Relaxed structures from a DFT study of MoSi2 (I4/mmm); C11b structure, in biaxial tension in (100)

They can include metastable forms, forms that only their symmetry keeps from distorting, and reference structures, such as a clean host or a free molecule. Many lattices were held, and may come from another functional.

The crystal (MoSi2), relaxed in r2SCAN with its biaxial tensile strain held at 0.8% and its other strains free:
{"group": "Immm", "cell": {"a": 3.19, "b": 3.228, "c": 7.88}, "sites": [["Mo", "2a", 0, 0, 0], ["Si", "4i", 0, 0, 0.3356]]}

The crystal (MoSi2), relaxed in r2SCAN with its biaxial tensile strain held at 2% and its other strains free:
{"group": "Immm", "cell": {"a": 3.172, "b": 3.266, "c": 7.974}, "sites": [["Mo", "2a", 0, 0, 0], ["Si", "4i", 0, 0, 0.336]]}

The crystal (MoSi2), relaxed in r2SCAN with its biaxial tensile strain held at 4% and its other strains free:
{"group": "Immm", "cell": {"a": 3.144, "b": 3.33, "c": 8.13}, "sites": [["Mo", "2a", 0, 0, 0], ["Si", "4i", 0, 0, 0.337]]}

The crystal (MoSi2), relaxed in r2SCAN with its biaxial tensile strain held at 6% and its other strains free:
{"group": "Immm", "cell": {"a": 3.12, "b": 3.394, "c": 8.287}, "sites": [["Mo", "2a", 0, 0, 0], ["Si", "4i", 0, 0, 0.3384]]}

The crystal (MoSi2), relaxed in r2SCAN with its biaxial tensile strain held at 8% and its other strains free:
{"group": "Immm", "cell": {"a": 3.092, "b": 3.458, "c": 8.443}, "sites": [["Mo", "2a", 0, 0, 0], ["Si", "4i", 0, 0, 0.3401]]}

The crystal (MoSi2), relaxed in r2SCAN with its biaxial tensile strain held at 10% and its other strains free:
{"group": "Immm", "cell": {"a": 3.058, "b": 3.522, "c": 8.599}, "sites": [["Mo", "2a", 0, 0, 0], ["Si", "4i", 0, 0, 0.342]]}

The crystal (MoSi2), relaxed in r2SCAN with its biaxial tensile strain held at 14% and its other strains free:
{"group": "Immm", "cell": {"a": 2.954, "b": 3.65, "c": 8.912}, "sites": [["Mo", "2a", 0, 0, 0], ["Si", "4i", 0, 0, 0.3482]]}

The crystal (MoSi2), relaxed in r2SCAN with its biaxial tensile strain held at 12% and its other strains free:
{"group": "Immm", "cell": {"a": 3.016, "b": 3.586, "c": 8.756}, "sites": [["Mo", "2a", 0, 0, 0], ["Si", "4i", 0, 0, 0.3447]]}

The crystal (MoSi2), relaxed in r2SCAN with its biaxial tensile strain held at 13.5% and its other strains free:
{"group": "Immm", "cell": {"a": 2.977, "b": 3.634, "c": 8.873}, "sites": [["Mo", "2a", 0, 0, 0], ["Si", "4i", 0, 0, 0.3468]]}

The crystal (MoSi2), relaxed in r2SCAN with its biaxial tensile strain held at 13% and its other strains free:
{"group": "Immm", "cell": {"a": 2.99, "b": 3.618, "c": 8.834}, "sites": [["Mo", "2a", 0, 0, 0], ["Si", "4i", 0, 0, 0.3463]]}

The crystal (MoSi2), relaxed in PBEsol with its biaxial tensile strain held at 0.8% and its other strains free:
{"group": "Immm", "cell": {"a": 3.179, "b": 3.217, "c": 7.886}, "sites": [["Mo", "2a", 0, 0, 0], ["Si", "4i", 0, 0, 0.3353]]}

The crystal (MoSi2), relaxed in PBEsol with its biaxial tensile strain held at 2% and its other strains free:
{"group": "Immm", "cell": {"a": 3.16, "b": 3.256, "c": 7.98}, "sites": [["Mo", "2a", 0, 0, 0], ["Si", "4i", 0, 0, 0.3358]]}

The crystal (MoSi2), relaxed in PBEsol with its biaxial tensile strain held at 4% and its other strains free:
{"group": "Immm", "cell": {"a": 3.13, "b": 3.319, "c": 8.136}, "sites": [["Mo", "2a", 0, 0, 0], ["Si", "4i", 0, 0, 0.3368]]}

The crystal (MoSi2), relaxed in PBEsol with its biaxial tensile strain held at 6% and its other strains free:
{"group": "Immm", "cell": {"a": 3.1, "b": 3.383, "c": 8.293}, "sites": [["Mo", "2a", 0, 0, 0], ["Si", "4i", 0, 0, 0.3379]]}

The crystal (MoSi2), relaxed in PBEsol with its biaxial tensile strain held at 8% and its other strains free:
{"group": "Immm", "cell": {"a": 3.066, "b": 3.447, "c": 8.449}, "sites": [["Mo", "2a", 0, 0, 0], ["Si", "4i", 0, 0, 0.3392]]}

The crystal (MoSi2), relaxed in PBEsol with its biaxial tensile strain held at 10% and its other strains free:
{"group": "Immm", "cell": {"a": 3.028, "b": 3.511, "c": 8.606}, "sites": [["Mo", "2a", 0, 0, 0], ["Si", "4i", 0, 0, 0.3408]]}

The crystal (MoSi2), relaxed in PBEsol with its biaxial tensile strain held at 14% and its other strains free:
{"group": "Immm", "cell": {"a": 2.897, "b": 3.639, "c": 8.919}, "sites": [["Mo", "2a", 0, 0, 0], ["Si", "4i", 0, 0, 0.3476]]}

The crystal (MoSi2), relaxed in PBEsol with its biaxial tensile strain held at 13% and its other strains free:
{"group": "Immm", "cell": {"a": 2.951, "b": 3.607, "c": 8.841}, "sites": [["Mo", "2a", 0, 0, 0], ["Si", "4i", 0, 0, 0.3451]]}

The crystal (MoSi2), relaxed in PBEsol with its biaxial tensile strain held at 12% and its other strains free:
{"group": "Immm", "cell": {"a": 2.98, "b": 3.575, "c": 8.762}, "sites": [["Mo", "2a", 0, 0, 0], ["Si", "4i", 0, 0, 0.3435]]}

The crystal (MoSi2), relaxed in RPBE with its biaxial tensile strain held at 0.8% and its other strains free:
{"group": "Immm", "cell": {"a": 3.217, "b": 3.255, "c": 7.962}, "sites": [["Mo", "2a", 0, 0, 0], ["Si", "4i", 0, 0, 0.3353]]}

The crystal (MoSi2), relaxed in RPBE with its biaxial tensile strain held at 2% and its other strains free:
{"group": "Immm", "cell": {"a": 3.199, "b": 3.294, "c": 8.057}, "sites": [["Mo", "2a", 0, 0, 0], ["Si", "4i", 0, 0, 0.3357]]}

The crystal (MoSi2), relaxed in RPBE with its biaxial tensile strain held at 4% and its other strains free:
{"group": "Immm", "cell": {"a": 3.171, "b": 3.359, "c": 8.215}, "sites": [["Mo", "2a", 0, 0, 0], ["Si", "4i", 0, 0, 0.3367]]}

The crystal (MoSi2), relaxed in RPBE with its biaxial tensile strain held at 6% and its other strains free:
{"group": "Immm", "cell": {"a": 3.142, "b": 3.423, "c": 8.373}, "sites": [["Mo", "2a", 0, 0, 0], ["Si", "4i", 0, 0, 0.3379]]}

The crystal (MoSi2), relaxed in RPBE with its biaxial tensile strain held at 8% and its other strains free:
{"group": "Immm", "cell": {"a": 3.11, "b": 3.488, "c": 8.531}, "sites": [["Mo", "2a", 0, 0, 0], ["Si", "4i", 0, 0, 0.3392]]}

The crystal (MoSi2), relaxed in RPBE with its biaxial tensile strain held at 10% and its other strains free:
{"group": "Immm", "cell": {"a": 3.075, "b": 3.552, "c": 8.689}, "sites": [["Mo", "2a", 0, 0, 0], ["Si", "4i", 0, 0, 0.3409]]}

The crystal (MoSi2), relaxed in RPBE with its biaxial tensile strain held at 14% and its other strains free:
{"group": "Immm", "cell": {"a": 2.956, "b": 3.682, "c": 9.005}, "sites": [["Mo", "2a", 0, 0, 0], ["Si", "4i", 0, 0, 0.3476]]}

The crystal (MoSi2), relaxed in RPBE with its biaxial tensile strain held at 13% and its other strains free:
{"group": "Immm", "cell": {"a": 3.003, "b": 3.649, "c": 8.926}, "sites": [["Mo", "2a", 0, 0, 0], ["Si", "4i", 0, 0, 0.3453]]}

The crystal (MoSi2), relaxed in RPBE with its biaxial tensile strain held at 12% and its other strains free:
{"group": "Immm", "cell": {"a": 3.029, "b": 3.617, "c": 8.847}, "sites": [["Mo", "2a", 0, 0, 0], ["Si", "4i", 0, 0, 0.3437]]}
